Relaxed crystal structures

Cs2B6H6 (Fm-3m), relaxed in r2SCAN:
{"group": "Fm-3m", "cell": {"a": 9.575}, "sites": [["Cs", "8c", 0.25, 0.25, 0.25], ["B", "24e", 0.1273, 0, 0], ["H", "24e", 0.2531, 0, 0]]}

BeB12H12 (R-3), relaxed in r2SCAN:
{"group": "R-3", "cell": {"a": 11.183, "c": 6.154}, "sites": [["Be", "3b", 0, 0, 0.5], ["B", "18f", 0.0999, 0.0814, 0.2113], ["B", "18f", 0.1641, 0.1336, -0.0518], ["H", "18f", 0.1641, 0.1337, 0.3755], ["H", "18f", 0.2766, 0.2254, -0.0908]]}

BeB12H12 (P42/m), relaxed in r2SCAN:
{"group": "P4_2/m", "cell": {"a": 6.61, "c": 9.158}, "sites": [["Be", "2e", 0, 0, 0.25], ["B", "8k", 0.7052, 0.0477, 0.0957], ["B", "8k", 0.4684, 0.1324, 0.1586], ["B", "4j", 0.5781, 0.2432, 0], ["B", "4j", 0.316, 0.1831, 0], ["H", "8k", 0.8583, 0.1185, 0.1569], ["H", "8k", 0.4519, 0.2249, 0.2683], ["H", "4j", 0.6432, 0.4085, 0], ["H", "4j", 0.185, 0.3063, 0]]}

MgB12H12 (R3), relaxed in r2SCAN:
{"group": "R3", "cell": {"a": 6.965, "c": 15.935}, "sites": [["Mg", "3a", 0, 0, 0.2227], ["B", "9b", 0.0492, 0.1653, 0.0831], ["B", "9b", 0.0781, 0.2644, -0.0201], ["B", "9b", -0.0799, -0.2703, 0.0199], ["B", "9b", -0.0486, -0.1665, -0.0845], ["H", "9b", 0.0828, 0.2802, 0.1443], ["H", "9b", 0.1236, 0.4555, -0.0294], ["H", "9b", -0.1365, -0.4574, 0.0351], ["H", "9b", -0.0838, -0.2838, -0.1435]]}

BeB12H12 (I4/mcm), relaxed in r2SCAN:
{"group": "I4/mcm", "cell": {"a": 9.803, "c": 12.474}, "sites": [["Be", "4b", 0, 0.5, 0.25], ["B", "16l", 0.0634, 0.5634, 0.1105], ["B", "16l", -0.1064, 0.6064, 0.0701], ["B", "16k", 0.0383, 0.6715, 0], ["H", "16l", 0.1068, 0.6068, 0.1964], ["H", "16l", -0.177, 0.677, 0.1239], ["H", "16k", 0.0689, 0.7883, 0]]}

BeB12H12 (C2/c), relaxed in r2SCAN:
{"group": "C2/c", "cell": {"a": 7.357, "b": 12.112, "c": 12.485, "beta": 118.56}, "sites": [["Be", "4e", 0, 0.002, 0.25], ["B", "8f", 0.2596, -0.0314, 0.0729], ["B", "8f", 0.0574, -0.1386, 0.0179], ["B", "8f", 0.1625, 0.0869, 0.1144], ["B", "8f", 0.1612, 0.0849, -0.0261], ["B", "8f", 0.0969, -0.0499, 0.1383], ["B", "8f", 0.095, -0.053, -0.0834], ["H", "8f", 0.4366, -0.0567, 0.1224], ["H", "8f", 0.103, -0.2332, 0.0321], ["H", "8f", 0.2705, 0.1446, 0.1977], ["H", "8f", 0.2679, 0.1412, -0.0507], ["H", "8f", 0.1632, -0.0841, 0.243], ["H", "8f", 0.1605, -0.0891, -0.1505]]}

BeB12H12 (P62), relaxed in r2SCAN:
{"group": "P6_2", "cell": {"a": 6.845, "c": 15.943}, "sites": [["Be", "3b", 0.5, 0, 0.1969], ["B", "6c", 0.3882, 0.0263, 0.0871], ["B", "6c", 0.6616, 0.2429, 0.0547], ["B", "6c", 0.4154, 0.1961, -0.0004], ["B", "6c", 0.7837, 0.1017, -0.0004], ["B", "6c", 0.6593, 0.234, -0.0548], ["B", "6c", 0.3875, 0.0318, -0.0906], ["H", "6c", 0.3084, 0.0374, 0.155], ["H", "6c", 0.773, 0.4069, 0.0951], ["H", "6c", 0.353, 0.3283, 0.0005], ["H", "6c", 0.9808, 0.1723, 0.0004], ["H", "6c", 0.7714, 0.4206, -0.0915], ["H", "6c", 0.3102, 0.0567, -0.1534]]}

BeB12H10 (C2/c), relaxed in r2SCAN:
{"group": "C2/c", "cell": {"a": 13.802, "b": 5.187, "c": 12.5, "beta": 110.53}, "sites": [["Be", "4e", 0, 0, 0.25], ["B", "8f", -0.0002, 0.337, -0.0002], ["B", "8f", -0.1207, 0.1391, -0.0463], ["B", "8f", 0.096, 0.1548, 0.1065], ["B", "8f", 0.0951, 0.1542, -0.0337], ["B", "8f", -0.0369, 0.1425, 0.0957], ["B", "8f", -0.038, 0.1414, -0.1246], ["H", "8f", -0.2025, 0.2423, -0.0777], ["H", "8f", 0.1601, 0.2566, 0.1849], ["H", "8f", 0.1582, 0.2557, -0.0641], ["H", "8f", -0.0658, 0.2357, 0.1697], ["H", "8f", -0.067, 0.2339, -0.2212]]}

BeB12H12 (C2/m), relaxed in HSEsol:
{"group": "C2/m", "cell": {"a": 11.183, "b": 8.946, "c": 12.414, "beta": 125.63}, "sites": [["Be", "4i", 0.0017, 0, 0.2508], ["B", "4i", 0.097, 0, 0.1612], ["B", "4i", 0.0954, 0, -0.0609], ["B", "8j", 0.1591, 0.1024, 0.0828], ["B", "8j", 0.0006, 0.1639, 0.0706], ["B", "8j", -0.0019, 0.0978, 0.6096], ["B", "8j", 0.1008, 0.1616, 0.5538], ["B", "4i", 0.1601, 0, 0.6557], ["B", "4i", 0.1625, 0, 0.5164], ["H", "4i", 0.1641, 0, 0.2828], ["H", "4i", 0.1613, 0, -0.1133], ["H", "8j", 0.2718, 0.1694, 0.1415], ["H", "8j", 0.0012, 0.2735, 0.1252], ["H", "8j", -0.0034, 0.1653, 0.6956], ["H", "8j", 0.1667, 0.2762, 0.5889], ["H", "4i", 0.2671, 0, 0.7671], ["H", "4i", 0.2711, 0, 0.5201]]}

KB21H18 (P63/m), relaxed in r2SCAN:
{"group": "P6_3/m", "cell": {"a": 7.417, "c": 16.153}, "sites": [["K", "2b", 0, 0, 0], ["B", "6h", 0.3807, 0.8258, 0.25], ["B", "12i", 0.5942, 0.8495, 0.3205], ["B", "12i", 0.4095, 0.9212, 0.3541], ["B", "12i", 0.486, 0.7739, 0.4185], ["H", "12i", 0.7724, 0.9746, 0.3144], ["H", "12i", 0.4631, 0.0986, 0.3671], ["H", "12i", 0.596, 0.8538, 0.4765]]}

BeB12H12 (C2/c), relaxed in HSEsol:
{"group": "C2/c", "cell": {"a": 12.383, "b": 7.881, "c": 12.402, "beta": 112.19}, "sites": [["Be", "4e", 0, -0.002, 0.25], ["B", "8f", 0.0354, 0.2113, 0.0146], ["B", "8f", 0.1464, 0.0438, 0.0547], ["B", "8f", 0.0893, -0.1351, 0.1026], ["B", "8f", 0.0883, -0.1326, -0.0384], ["B", "8f", 0.0556, 0.0752, 0.1319], ["B", "8f", 0.0541, 0.0792, -0.09], ["H", "8f", 0.0632, 0.3563, 0.0259], ["H", "8f", 0.2471, 0.0789, 0.0922], ["H", "8f", 0.149, -0.2255, 0.1787], ["H", "8f", 0.1471, -0.2213, -0.0717], ["H", "8f", 0.0937, 0.1274, 0.2332], ["H", "8f", 0.0914, 0.134, -0.1625]]}

ZnB12H12 (C2/c), relaxed in r2SCAN:
{"group": "C2/c", "cell": {"a": 7.35, "b": 12.292, "c": 13.48, "beta": 120.28}, "sites": [["Zn", "4e", 0, 0.0008, 0.25], ["B", "8f", 0.2641, -0.0307, 0.0728], ["B", "8f", 0.0577, -0.1366, 0.0163], ["B", "8f", 0.1645, 0.0847, 0.1101], ["B", "8f", 0.1647, 0.0841, -0.02], ["B", "8f", 0.0985, -0.051, 0.1299], ["B", "8f", 0.0991, -0.0517, -0.0753], ["H", "8f", 0.4445, -0.0556, 0.1224], ["H", "8f", 0.1039, -0.2299, 0.0294], ["H", "8f", 0.274, 0.141, 0.1901], ["H", "8f", 0.274, 0.1401, -0.04], ["H", "8f", 0.1752, -0.091, 0.2273], ["H", "8f", 0.1767, -0.0919, -0.1301]]}
